Relaxed structures from a DFT study of these cases:
- a 2-atom Sn cluster on Co(0001)
- a single Sn adatom on Co(0001)
- a 3-atom Sn cluster on Co(0001)
- a 4-atom Sn cluster on Co(0001)

They can include metastable forms and reference structures, such as a clean host or a free molecule. Learned potentials proposed many of the starting structures, and made any amorphous part.

A slab (Co64Sn, net moment 110.9 μB), relaxed in RPBE with the first 32 atoms held:
65
Lattice="10.0624 0 0 5.0312 8.7143 0 0 0 25.014" pbc="T T F"
Co 0 0 2.042
Co 2.516 0 2.042
Co 5.031 0 2.042
Co 7.547 0 2.042
Co 1.258 2.179 2.042
Co 3.773 2.179 2.042
Co 6.289 2.179 2.042
Co 8.804 2.179 2.042
Co 2.516 4.357 2.042
Co 5.031 4.357 2.042
Co 7.547 4.357 2.042
Co 10.062 4.357 2.042
Co 3.773 6.536 2.042
Co 6.289 6.536 2.042
Co 8.804 6.536 2.042
Co 11.32 6.536 2.042
Co 2.516 1.452 4.087
Co 5.031 1.452 4.087
Co 7.547 1.452 4.087
Co 10.062 1.452 4.087
Co 3.773 3.631 4.087
Co 6.289 3.631 4.087
Co 8.804 3.631 4.087
Co 11.32 3.631 4.087
Co 5.031 5.81 4.087
Co 7.547 5.81 4.087
Co 10.062 5.81 4.087
Co 12.578 5.81 4.087
Co 6.289 7.988 4.087
Co 8.804 7.988 4.087
Co 11.32 7.988 4.087
Co 13.836 7.988 4.087
Co 0.003 0.001 6.175
Co 2.516 0 6.173
Co 5.03 0.001 6.175
Co 1.259 2.177 6.175
Co 3.774 2.177 6.175
Co 6.291 2.18 6.177
Co 8.804 2.179 6.177
Co 2.516 4.356 6.174
Co 5.027 4.361 6.168
Co 7.547 4.356 6.177
Co 10.068 4.361 6.167
Co 3.775 6.537 6.174
Co 6.291 6.538 6.175
Co 8.803 6.537 6.175
Co 11.32 6.537 6.174
Co 12.579 8.709 6.169
Co 2.516 1.454 8.13
Co 3.779 3.632 8.136
Co 11.316 3.632 8.136
Co 5.034 5.805 8.136
Co 10.061 5.805 8.136
Co 12.578 5.81 8.134
Co 6.288 7.987 8.13
Co 8.806 7.987 8.13
Co 11.323 7.993 8.136
Co 13.833 7.993 8.136
Co 7.547 1.433 8.153
Co 5.043 1.459 8.153
Co 10.051 1.46 8.154
Co 6.269 3.642 8.151
Co 8.825 3.642 8.151
Co 7.547 5.795 8.155
Sn 7.549 2.919 10.341

A slab (Co64Sn, net moment 110.6 μB), relaxed in RPBE with the first 32 atoms held:
65
Lattice="10.0624 0 0 5.0312 8.7143 0 0 0 25.014" pbc="T T F"
Co 0 0 2.042
Co 2.516 0 2.042
Co 5.031 0 2.042
Co 7.547 0 2.042
Co 1.258 2.179 2.042
Co 3.773 2.179 2.042
Co 6.289 2.179 2.042
Co 8.804 2.179 2.042
Co 2.516 4.357 2.042
Co 5.031 4.357 2.042
Co 7.547 4.357 2.042
Co 10.062 4.357 2.042
Co 3.773 6.536 2.042
Co 6.289 6.536 2.042
Co 8.804 6.536 2.042
Co 11.32 6.536 2.042
Co 2.516 1.452 4.087
Co 5.031 1.452 4.087
Co 7.547 1.452 4.087
Co 10.062 1.452 4.087
Co 3.773 3.631 4.087
Co 6.289 3.631 4.087
Co 8.804 3.631 4.087
Co 11.32 3.631 4.087
Co 5.031 5.81 4.087
Co 7.547 5.81 4.087
Co 10.062 5.81 4.087
Co 12.578 5.81 4.087
Co 6.289 7.988 4.087
Co 8.804 7.988 4.087
Co 11.32 7.988 4.087
Co 13.836 7.988 4.087
Co 2.516 0 6.173
Co 7.548 0 6.173
Co 3.772 2.18 6.176
Co 6.292 2.18 6.176
Co 8.811 2.173 6.167
Co 11.316 2.173 6.167
Co 5.032 4.358 6.173
Co 7.545 4.365 6.167
Co 10.063 4.358 6.188
Co 12.581 4.365 6.167
Co 3.776 6.537 6.184
Co 6.288 6.537 6.184
Co 8.797 6.535 6.168
Co 11.329 6.535 6.167
Co 5.032 8.713 6.184
Co 10.063 8.713 6.176
Co 2.513 1.454 8.135
Co 5.032 1.453 8.132
Co 7.55 1.454 8.134
Co 3.771 3.633 8.134
Co 6.292 3.633 8.134
Co 8.77 3.611 8.141
Co 11.355 3.611 8.142
Co 5.032 5.807 8.137
Co 10.063 5.85 8.141
Co 6.292 7.99 8.137
Co 8.805 7.985 8.135
Co 11.321 7.986 8.134
Co 13.834 7.99 8.137
Co 10.063 1.472 8.156
Co 7.564 5.8 8.157
Co 12.562 5.801 8.156
Sn 10.06 4.359 10.315

A slab (Co64Sn, net moment 116.2 μB), relaxed in r2SCAN+rVV10 with the first 32 atoms held:
65
Lattice="9.8556 0 0 4.9278 8.5352 0 0 0 24.5" pbc="T T F"
Co 0 0 2
Co 2.464 0 2
Co 4.928 0 2
Co 7.392 0 2
Co 1.232 2.134 2
Co 3.695 2.134 2
Co 6.16 2.134 2
Co 8.623 2.134 2
Co 2.464 4.268 2
Co 4.928 4.268 2
Co 7.392 4.268 2
Co 9.855 4.268 2
Co 3.695 6.402 2
Co 6.16 6.402 2
Co 8.623 6.402 2
Co 11.087 6.402 2
Co 2.464 1.422 4.003
Co 4.928 1.422 4.003
Co 7.392 1.422 4.003
Co 9.855 1.422 4.003
Co 3.695 3.556 4.003
Co 6.16 3.556 4.003
Co 8.623 3.556 4.003
Co 11.087 3.556 4.003
Co 4.928 5.691 4.003
Co 7.392 5.691 4.003
Co 9.855 5.691 4.003
Co 12.32 5.691 4.003
Co 6.16 7.824 4.003
Co 8.623 7.824 4.003
Co 11.087 7.824 4.003
Co 13.552 7.824 4.003
Co 0.003 0.002 6.069
Co 2.464 0 6.064
Co 4.926 0.002 6.069
Co 1.232 2.131 6.069
Co 3.697 2.131 6.069
Co 6.164 2.136 6.075
Co 8.62 2.136 6.075
Co 2.464 4.266 6.072
Co 4.921 4.272 6.067
Co 7.392 4.263 6.075
Co 9.863 4.272 6.067
Co 3.698 6.403 6.072
Co 6.163 6.403 6.069
Co 8.621 6.403 6.069
Co 11.086 6.403 6.072
Co 12.32 8.528 6.068
Co 2.464 1.428 7.983
Co 4.945 1.433 8.011
Co 7.392 1.399 8.023
Co 9.839 1.433 8.011
Co 3.702 3.557 7.997
Co 6.138 3.569 8.021
Co 8.646 3.569 8.021
Co 11.082 3.557 7.997
Co 4.931 5.685 7.997
Co 7.392 5.67 8.012
Co 9.853 5.685 7.997
Co 12.32 5.691 7.997
Co 6.155 7.821 7.984
Co 8.628 7.821 7.984
Co 11.091 7.829 7.997
Co 13.549 7.829 7.997
Sn 7.393 2.854 10.174

A slab (Co64Sn2, net moment 110.6 μB), relaxed in RPBE with the first 32 atoms held:
66
Lattice="10.0624 0 0 5.0312 8.7143 0 0 0 25.014" pbc="T T F"
Co 0 0 2.042
Co 2.516 0 2.042
Co 5.031 0 2.042
Co 7.547 0 2.042
Co 1.258 2.179 2.042
Co 3.773 2.179 2.042
Co 6.289 2.179 2.042
Co 8.804 2.179 2.042
Co 2.516 4.357 2.042
Co 5.031 4.357 2.042
Co 7.547 4.357 2.042
Co 10.062 4.357 2.042
Co 3.773 6.536 2.042
Co 6.289 6.536 2.042
Co 8.804 6.536 2.042
Co 11.32 6.536 2.042
Co 2.516 1.452 4.087
Co 5.031 1.452 4.087
Co 7.547 1.452 4.087
Co 10.062 1.452 4.087
Co 3.773 3.631 4.087
Co 6.289 3.631 4.087
Co 8.804 3.631 4.087
Co 11.32 3.631 4.087
Co 5.031 5.81 4.087
Co 7.547 5.81 4.087
Co 10.062 5.81 4.087
Co 12.578 5.81 4.087
Co 6.289 7.988 4.087
Co 8.804 7.988 4.087
Co 11.32 7.988 4.087
Co 13.836 7.988 4.087
Co 5.032 0.001 6.178
Co 7.546 0.001 6.177
Co 10.061 0.001 6.185
Co 3.768 2.183 6.175
Co 6.289 2.178 6.179
Co 8.804 2.172 6.17
Co 11.317 2.18 6.175
Co 5.034 4.361 6.169
Co 7.543 4.363 6.168
Co 10.057 4.36 6.179
Co 12.576 4.36 6.176
Co 6.287 6.537 6.186
Co 8.796 6.537 6.165
Co 11.327 6.541 6.168
Co 13.836 6.537 6.185
Co 7.544 8.71 6.167
Co 2.511 1.426 8.138
Co 7.547 1.457 8.136
Co 3.791 3.649 8.142
Co 6.285 3.634 8.14
Co 8.772 3.608 8.138
Co 5.029 5.802 8.143
Co 10.065 5.854 8.131
Co 6.294 7.992 8.143
Co 8.8 7.99 8.138
Co 11.318 7.989 8.137
Co 13.833 7.99 8.139
Co 5.014 1.464 8.154
Co 10.063 1.467 8.172
Co 11.326 3.628 8.158
Co 7.565 5.799 8.159
Co 12.568 5.802 8.172
Sn 2.597 2.82 10.374
Sn 9.944 4.477 10.355

A slab (Co64Sn2, net moment 110.8 μB), relaxed in RPBE with the first 32 atoms held:
66
Lattice="10.0624 0 0 5.0312 8.7143 0 0 0 25.014" pbc="T T F"
Co 0 0 2.042
Co 2.516 0 2.042
Co 5.031 0 2.042
Co 7.547 0 2.042
Co 1.258 2.179 2.042
Co 3.773 2.179 2.042
Co 6.289 2.179 2.042
Co 8.804 2.179 2.042
Co 2.516 4.357 2.042
Co 5.031 4.357 2.042
Co 7.547 4.357 2.042
Co 10.062 4.357 2.042
Co 3.773 6.536 2.042
Co 6.289 6.536 2.042
Co 8.804 6.536 2.042
Co 11.32 6.536 2.042
Co 2.516 1.452 4.087
Co 5.031 1.452 4.087
Co 7.547 1.452 4.087
Co 10.062 1.452 4.087
Co 3.773 3.631 4.087
Co 6.289 3.631 4.087
Co 8.804 3.631 4.087
Co 11.32 3.631 4.087
Co 5.031 5.81 4.087
Co 7.547 5.81 4.087
Co 10.062 5.81 4.087
Co 12.578 5.81 4.087
Co 6.289 7.988 4.087
Co 8.804 7.988 4.087
Co 11.32 7.988 4.087
Co 13.836 7.988 4.087
Co 0.003 0 6.175
Co 2.517 0.005 6.168
Co 7.541 0.005 6.159
Co 3.772 2.183 6.178
Co 6.29 2.172 6.159
Co 8.809 2.181 6.18
Co 11.317 2.179 6.18
Co 5.031 4.361 6.178
Co 7.548 4.36 6.175
Co 10.062 4.355 6.18
Co 12.574 4.355 6.178
Co 3.776 6.534 6.177
Co 6.277 6.529 6.178
Co 8.809 6.535 6.168
Co 11.323 6.533 6.178
Co 10.06 8.713 6.172
Co 2.518 1.452 8.137
Co 5.034 1.454 8.134
Co 7.546 1.452 8.14
Co 6.286 3.593 8.122
Co 11.32 3.631 8.133
Co 10.063 5.812 8.137
Co 8.804 7.988 8.137
Co 11.323 7.99 8.134
Co 13.8 8.004 8.121
Co 10.063 1.437 8.163
Co 3.784 3.639 8.156
Co 8.792 3.639 8.162
Co 5.032 5.811 8.192
Co 7.567 5.839 8.154
Co 12.59 5.815 8.156
Co 6.325 7.99 8.154
Sn 6.433 4.829 10.386
Sn 4.882 7.523 10.386

A slab (Co64Sn2, net moment 112 μB), relaxed in RPBE with the first 32 atoms held:
66
Lattice="10.0624 0 0 5.0312 8.7143 0 0 0 25.014" pbc="T T F"
Co 0 0 2.042
Co 2.516 0 2.042
Co 5.031 0 2.042
Co 7.547 0 2.042
Co 1.258 2.179 2.042
Co 3.773 2.179 2.042
Co 6.289 2.179 2.042
Co 8.804 2.179 2.042
Co 2.516 4.357 2.042
Co 5.031 4.357 2.042
Co 7.547 4.357 2.042
Co 10.062 4.357 2.042
Co 3.773 6.536 2.042
Co 6.289 6.536 2.042
Co 8.804 6.536 2.042
Co 11.32 6.536 2.042
Co 2.516 1.452 4.087
Co 5.031 1.452 4.087
Co 7.547 1.452 4.087
Co 10.062 1.452 4.087
Co 3.773 3.631 4.087
Co 6.289 3.631 4.087
Co 8.804 3.631 4.087
Co 11.32 3.631 4.087
Co 5.031 5.81 4.087
Co 7.547 5.81 4.087
Co 10.062 5.81 4.087
Co 12.578 5.81 4.087
Co 6.289 7.988 4.087
Co 8.804 7.988 4.087
Co 11.32 7.988 4.087
Co 13.836 7.988 4.087
Co 2.512 0.003 6.163
Co 7.548 0.002 6.169
Co 10.061 0 6.17
Co 3.775 2.179 6.175
Co 6.287 2.179 6.176
Co 8.803 2.182 6.17
Co 11.32 2.181 6.169
Co 2.518 4.358 6.172
Co 5.032 4.357 6.172
Co 7.545 4.359 6.176
Co 10.062 4.359 6.173
Co 3.774 6.535 6.172
Co 6.29 6.535 6.174
Co 8.808 6.535 6.173
Co 11.318 6.535 6.171
Co 10.064 8.712 6.175
Co 2.514 1.452 8.134
Co 7.547 1.452 8.137
Co 10.061 1.455 8.132
Co 3.774 3.629 8.131
Co 6.289 3.63 8.133
Co 8.806 3.635 8.137
Co 11.32 3.634 8.134
Co 5.032 5.809 8.13
Co 12.573 5.812 8.145
Co 6.287 7.99 8.134
Co 8.768 8.005 8.143
Co 13.833 7.988 8.136
Co 5.031 1.441 8.161
Co 7.555 5.814 8.156
Co 10.066 5.794 8.16
Co 11.349 7.997 8.151
Sn 10.002 7.351 10.312
Sn 10.316 7.559 13.057

A slab (Co64Sn2, net moment 115.1 μB), relaxed in r2SCAN+rVV10 with the first 32 atoms held:
66
Lattice="9.8556 0 0 4.9278 8.5352 0 0 0 24.5" pbc="T T F"
Co 0 0 2
Co 2.464 0 2
Co 4.928 0 2
Co 7.392 0 2
Co 1.232 2.134 2
Co 3.695 2.134 2
Co 6.16 2.134 2
Co 8.623 2.134 2
Co 2.464 4.268 2
Co 4.928 4.268 2
Co 7.392 4.268 2
Co 9.855 4.268 2
Co 3.695 6.402 2
Co 6.16 6.402 2
Co 8.623 6.402 2
Co 11.087 6.402 2
Co 2.464 1.422 4.003
Co 4.928 1.422 4.003
Co 7.392 1.422 4.003
Co 9.855 1.422 4.003
Co 3.695 3.556 4.003
Co 6.16 3.556 4.003
Co 8.623 3.556 4.003
Co 11.087 3.556 4.003
Co 4.928 5.691 4.003
Co 7.392 5.691 4.003
Co 9.855 5.691 4.003
Co 12.32 5.691 4.003
Co 6.16 7.824 4.003
Co 8.623 7.824 4.003
Co 11.087 7.824 4.003
Co 13.552 7.824 4.003
Co 4.932 0 6.069
Co 9.855 0.002 6.079
Co 1.235 2.134 6.073
Co 3.69 2.136 6.066
Co 6.162 2.131 6.068
Co 8.625 2.125 6.065
Co 2.465 4.265 6.073
Co 4.932 4.271 6.064
Co 7.387 4.273 6.059
Co 9.851 4.272 6.063
Co 6.159 6.402 6.083
Co 8.617 6.403 6.061
Co 11.096 6.404 6.067
Co 13.55 6.401 6.079
Co 7.39 8.531 6.067
Co 12.323 8.534 6.069
Co 2.463 1.401 8.014
Co 4.907 1.434 8.002
Co 7.394 1.429 7.989
Co 9.86 1.435 8.027
Co 8.593 3.539 7.99
Co 3.716 3.567 8.007
Co 6.157 3.558 7.993
Co 11.07 3.565 8.021
Co 4.928 5.681 8
Co 7.41 5.679 8.017
Co 9.855 5.725 7.995
Co 12.307 5.679 8.028
Co 6.167 7.829 8
Co 8.62 7.827 7.995
Co 11.084 7.817 7.989
Co 13.554 7.822 7.995
Sn 2.495 2.856 10.198
Sn 9.639 4.363 10.195

A slab (Co64Sn2, net moment 117.7 μB), relaxed in r2SCAN+rVV10 with the first 32 atoms held:
66
Lattice="9.8556 0 0 4.9278 8.5352 0 0 0 24.5" pbc="T T F"
Co 0 0 2
Co 2.464 0 2
Co 4.928 0 2
Co 7.392 0 2
Co 1.232 2.134 2
Co 3.695 2.134 2
Co 6.16 2.134 2
Co 8.623 2.134 2
Co 2.464 4.268 2
Co 4.928 4.268 2
Co 7.392 4.268 2
Co 9.855 4.268 2
Co 3.695 6.402 2
Co 6.16 6.402 2
Co 8.623 6.402 2
Co 11.087 6.402 2
Co 2.464 1.422 4.003
Co 4.928 1.422 4.003
Co 7.392 1.422 4.003
Co 9.855 1.422 4.003
Co 3.695 3.556 4.003
Co 6.16 3.556 4.003
Co 8.623 3.556 4.003
Co 11.087 3.556 4.003
Co 4.928 5.691 4.003
Co 7.392 5.691 4.003
Co 9.855 5.691 4.003
Co 12.32 5.691 4.003
Co 6.16 7.824 4.003
Co 8.623 7.824 4.003
Co 11.087 7.824 4.003
Co 13.552 7.824 4.003
Co 0.001 0.001 6.066
Co 2.462 0.002 6.073
Co 7.395 0.003 6.069
Co 1.233 2.136 6.067
Co 3.699 2.134 6.072
Co 6.156 2.134 6.071
Co 8.622 2.136 6.067
Co 2.465 4.27 6.071
Co 4.927 4.268 6.062
Co 7.39 4.271 6.07
Co 9.855 4.264 6.069
Co 3.695 6.4 6.069
Co 6.162 6.4 6.071
Co 8.623 6.404 6.077
Co 11.087 6.403 6.074
Co 9.853 8.534 6.079
Co 2.464 1.421 7.993
Co 4.928 1.409 8.018
Co 7.391 1.421 7.993
Co 9.856 1.425 7.992
Co 3.692 3.555 7.984
Co 6.163 3.555 7.984
Co 8.626 3.559 7.995
Co 11.085 3.562 7.997
Co 4.928 5.694 7.983
Co 7.402 5.697 8.018
Co 9.855 5.662 8.016
Co 12.309 5.699 8.014
Co 6.162 7.826 7.994
Co 8.601 7.836 8.036
Co 11.114 7.838 8.023
Co 13.55 7.826 7.991
Sn 9.847 7.076 10.141
Sn 10.358 7.011 12.802

A slab (Co64Sn3, net moment 110.1 μB), relaxed in RPBE with the first 32 atoms held:
67
Lattice="10.0624 0 0 5.0312 8.7143 0 0 0 25.014" pbc="T T F"
Co 0 0 2.042
Co 2.516 0 2.042
Co 5.031 0 2.042
Co 7.547 0 2.042
Co 1.258 2.179 2.042
Co 3.773 2.179 2.042
Co 6.289 2.179 2.042
Co 8.804 2.179 2.042
Co 2.516 4.357 2.042
Co 5.031 4.357 2.042
Co 7.547 4.357 2.042
Co 10.062 4.357 2.042
Co 3.773 6.536 2.042
Co 6.289 6.536 2.042
Co 8.804 6.536 2.042
Co 11.32 6.536 2.042
Co 2.516 1.452 4.087
Co 5.031 1.452 4.087
Co 7.547 1.452 4.087
Co 10.062 1.452 4.087
Co 3.773 3.631 4.087
Co 6.289 3.631 4.087
Co 8.804 3.631 4.087
Co 11.32 3.631 4.087
Co 5.031 5.81 4.087
Co 7.547 5.81 4.087
Co 10.062 5.81 4.087
Co 12.578 5.81 4.087
Co 6.289 7.988 4.087
Co 8.804 7.988 4.087
Co 11.32 7.988 4.087
Co 13.836 7.988 4.087
Co 2.516 0 6.18
Co 7.547 0 6.173
Co 1.259 2.178 6.179
Co 3.775 2.18 6.178
Co 6.292 2.189 6.161
Co 8.803 2.188 6.16
Co 2.515 4.357 6.179
Co 5.032 4.358 6.18
Co 7.547 4.36 6.191
Co 10.062 4.358 6.18
Co 3.783 6.534 6.161
Co 6.291 6.536 6.191
Co 8.804 6.535 6.191
Co 11.311 6.533 6.161
Co 5.039 8.708 6.162
Co 10.056 8.708 6.16
Co 5.078 1.425 8.109
Co 10.016 1.428 8.11
Co 7.547 1.456 8.135
Co 7.547 5.81 8.141
Co 12.579 5.863 8.11
Co 11.318 7.986 8.135
Co 13.839 7.987 8.135
Co 2.522 1.448 8.188
Co 3.775 3.636 8.188
Co 6.274 3.621 8.154
Co 8.816 3.622 8.152
Co 11.314 3.629 8.189
Co 5.017 5.804 8.153
Co 10.079 5.802 8.154
Co 6.288 8.007 8.155
Co 8.808 8.004 8.153
Sn 11.002 1.948 10.421
Sn 4.134 2.008 10.423
Sn 12.551 4.747 10.422

A slab (Co64Sn3, net moment 110 μB), relaxed in RPBE with the first 32 atoms held:
67
Lattice="10.0624 0 0 5.0312 8.7143 0 0 0 25.014" pbc="T T F"
Co 0 0 2.042
Co 2.516 0 2.042
Co 5.031 0 2.042
Co 7.547 0 2.042
Co 1.258 2.179 2.042
Co 3.773 2.179 2.042
Co 6.289 2.179 2.042
Co 8.804 2.179 2.042
Co 2.516 4.357 2.042
Co 5.031 4.357 2.042
Co 7.547 4.357 2.042
Co 10.062 4.357 2.042
Co 3.773 6.536 2.042
Co 6.289 6.536 2.042
Co 8.804 6.536 2.042
Co 11.32 6.536 2.042
Co 2.516 1.452 4.087
Co 5.031 1.452 4.087
Co 7.547 1.452 4.087
Co 10.062 1.452 4.087
Co 3.773 3.631 4.087
Co 6.289 3.631 4.087
Co 8.804 3.631 4.087
Co 11.32 3.631 4.087
Co 5.031 5.81 4.087
Co 7.547 5.81 4.087
Co 10.062 5.81 4.087
Co 12.578 5.81 4.087
Co 6.289 7.988 4.087
Co 8.804 7.988 4.087
Co 11.32 7.988 4.087
Co 13.836 7.988 4.087
Co 0.001 0.002 6.183
Co 5.032 0.001 6.175
Co 1.26 2.177 6.172
Co 3.772 2.181 6.171
Co 6.292 2.18 6.171
Co 8.804 2.177 6.172
Co 2.514 4.356 6.175
Co 5.032 4.363 6.161
Co 7.549 4.356 6.175
Co 10.063 4.361 6.171
Co 3.775 6.535 6.181
Co 6.289 6.535 6.181
Co 8.797 6.54 6.161
Co 11.328 6.54 6.161
Co 7.546 8.708 6.162
Co 12.58 8.709 6.162
Co 2.514 1.422 8.128
Co 7.549 1.423 8.129
Co 3.795 3.645 8.149
Co 6.268 3.645 8.149
Co 5.032 5.8 8.138
Co 10.063 5.859 8.119
Co 6.294 7.991 8.136
Co 8.804 7.991 8.135
Co 11.322 7.991 8.135
Co 13.832 7.991 8.136
Co 5.031 1.467 8.166
Co 10.063 1.46 8.188
Co 8.801 3.622 8.162
Co 11.325 3.622 8.162
Co 7.559 5.8 8.163
Co 12.566 5.8 8.162
Sn 2.587 2.762 10.375
Sn 7.477 2.767 10.375
Sn 10.066 4.606 10.398

A slab (Co64Sn3, net moment 110.9 μB), relaxed in RPBE with the first 32 atoms held:
67
Lattice="10.0624 0 0 5.0312 8.7143 0 0 0 25.014" pbc="T T F"
Co 0 0 2.042
Co 2.516 0 2.042
Co 5.031 0 2.042
Co 7.547 0 2.042
Co 1.258 2.179 2.042
Co 3.773 2.179 2.042
Co 6.289 2.179 2.042
Co 8.804 2.179 2.042
Co 2.516 4.357 2.042
Co 5.031 4.357 2.042
Co 7.547 4.357 2.042
Co 10.062 4.357 2.042
Co 3.773 6.536 2.042
Co 6.289 6.536 2.042
Co 8.804 6.536 2.042
Co 11.32 6.536 2.042
Co 2.516 1.452 4.087
Co 5.031 1.452 4.087
Co 7.547 1.452 4.087
Co 10.062 1.452 4.087
Co 3.773 3.631 4.087
Co 6.289 3.631 4.087
Co 8.804 3.631 4.087
Co 11.32 3.631 4.087
Co 5.031 5.81 4.087
Co 7.547 5.81 4.087
Co 10.062 5.81 4.087
Co 12.578 5.81 4.087
Co 6.289 7.988 4.087
Co 8.804 7.988 4.087
Co 11.32 7.988 4.087
Co 13.836 7.988 4.087
Co 0.004 0.004 6.166
Co 2.515 0.003 6.169
Co 5.03 0.002 6.173
Co 7.549 0.001 6.181
Co 1.257 2.178 6.181
Co 3.775 2.178 6.184
Co 6.287 2.181 6.168
Co 8.81 2.18 6.166
Co 2.516 4.359 6.184
Co 5.03 4.357 6.173
Co 7.548 4.359 6.181
Co 10.065 4.356 6.168
Co 3.775 6.533 6.169
Co 6.291 6.536 6.181
Co 8.81 6.539 6.174
Co 11.321 6.534 6.173
Co 2.516 1.45 8.137
Co 7.543 1.495 8.145
Co 3.776 3.633 8.134
Co 6.29 3.632 8.132
Co 8.809 3.631 8.136
Co 11.318 3.633 8.137
Co 5.033 5.81 8.132
Co 10.068 5.779 8.141
Co 6.291 7.992 8.137
Co 8.782 8.008 8.142
Co 11.315 7.985 8.146
Co 13.871 7.964 8.146
Co 5.04 1.447 8.166
Co 10.048 1.444 8.156
Co 7.561 5.818 8.155
Co 12.578 5.82 8.166
Sn 7.733 0.102 10.332
Sn 9.909 7.164 10.336
Sn 11.312 8.037 12.712

A slab (Co64Sn3, net moment 114.4 μB), relaxed in r2SCAN+rVV10 with the first 32 atoms held:
67
Lattice="9.8556 0 0 4.9278 8.5352 0 0 0 24.5" pbc="T T F"
Co 0 0 2
Co 2.464 0 2
Co 4.928 0 2
Co 7.392 0 2
Co 1.232 2.134 2
Co 3.695 2.134 2
Co 6.16 2.134 2
Co 8.623 2.134 2
Co 2.464 4.268 2
Co 4.928 4.268 2
Co 7.392 4.268 2
Co 9.855 4.268 2
Co 3.695 6.402 2
Co 6.16 6.402 2
Co 8.623 6.402 2
Co 11.087 6.402 2
Co 2.464 1.422 4.003
Co 4.928 1.422 4.003
Co 7.392 1.422 4.003
Co 9.855 1.422 4.003
Co 3.695 3.556 4.003
Co 6.16 3.556 4.003
Co 8.623 3.556 4.003
Co 11.087 3.556 4.003
Co 4.928 5.691 4.003
Co 7.392 5.691 4.003
Co 9.855 5.691 4.003
Co 12.32 5.691 4.003
Co 6.16 7.824 4.003
Co 8.623 7.824 4.003
Co 11.087 7.824 4.003
Co 13.552 7.824 4.003
Co 2.464 0.003 6.077
Co 7.392 0 6.068
Co 1.232 2.132 6.075
Co 3.698 2.134 6.075
Co 6.162 2.144 6.056
Co 8.622 2.144 6.056
Co 4.926 4.267 6.077
Co 7.391 4.269 6.087
Co 9.858 4.266 6.077
Co 12.318 4.269 6.075
Co 3.705 6.399 6.056
Co 6.161 6.402 6.088
Co 8.623 6.401 6.088
Co 11.078 6.398 6.057
Co 4.936 8.529 6.057
Co 9.849 8.528 6.056
Co 2.469 1.422 8.049
Co 4.97 1.397 7.973
Co 7.391 1.427 7.988
Co 9.812 1.4 7.973
Co 6.145 3.548 8.012
Co 8.636 3.548 8.01
Co 3.695 3.56 8.049
Co 11.085 3.553 8.05
Co 4.914 5.684 8.01
Co 7.392 5.691 8.003
Co 9.871 5.682 8.011
Co 12.321 5.739 7.974
Co 6.16 7.842 8.012
Co 8.625 7.839 8.01
Co 11.084 7.822 7.988
Co 13.556 7.822 7.988
Sn 10.774 1.91 10.251
Sn 4.048 1.968 10.251
Sn 12.291 4.651 10.251

A slab (Co64Sn3, net moment 116 μB), relaxed in r2SCAN+rVV10 with the first 32 atoms held:
67
Lattice="9.8556 0 0 4.9278 8.5352 0 0 0 24.5" pbc="T T F"
Co 0 0 2
Co 2.464 0 2
Co 4.928 0 2
Co 7.392 0 2
Co 1.232 2.134 2
Co 3.695 2.134 2
Co 6.16 2.134 2
Co 8.623 2.134 2
Co 2.464 4.268 2
Co 4.928 4.268 2
Co 7.392 4.268 2
Co 9.855 4.268 2
Co 3.695 6.402 2
Co 6.16 6.402 2
Co 8.623 6.402 2
Co 11.087 6.402 2
Co 2.464 1.422 4.003
Co 4.928 1.422 4.003
Co 7.392 1.422 4.003
Co 9.855 1.422 4.003
Co 3.695 3.556 4.003
Co 6.16 3.556 4.003
Co 8.623 3.556 4.003
Co 11.087 3.556 4.003
Co 4.928 5.691 4.003
Co 7.392 5.691 4.003
Co 9.855 5.691 4.003
Co 12.32 5.691 4.003
Co 6.16 7.824 4.003
Co 8.623 7.824 4.003
Co 11.087 7.824 4.003
Co 13.552 7.824 4.003
Co 0.003 0.004 6.063
Co 2.459 0.003 6.064
Co 4.924 0.002 6.068
Co 7.393 0 6.072
Co 3.697 2.132 6.08
Co 6.153 2.134 6.066
Co 8.629 2.134 6.063
Co 11.084 2.132 6.08
Co 4.923 4.265 6.064
Co 7.388 4.269 6.071
Co 9.856 4.261 6.064
Co 12.318 4.27 6.08
Co 3.693 6.395 6.066
Co 6.159 6.397 6.072
Co 8.623 6.401 6.067
Co 11.087 6.397 6.069
Co 2.459 1.413 7.998
Co 4.934 1.413 8.026
Co 9.836 1.411 8.024
Co 7.387 1.461 8.001
Co 6.16 3.55 7.986
Co 3.692 3.554 7.994
Co 8.627 3.558 7.993
Co 11.077 3.557 7.998
Co 4.922 5.693 7.986
Co 7.405 5.698 8.015
Co 9.86 5.661 8.007
Co 12.314 5.701 8.026
Co 6.163 7.826 7.993
Co 8.602 7.842 8.007
Co 11.08 7.82 8.016
Co 13.583 7.801 8.001
Sn 7.605 0.117 10.151
Sn 9.715 7.022 10.158
Sn 11.098 7.893 12.485
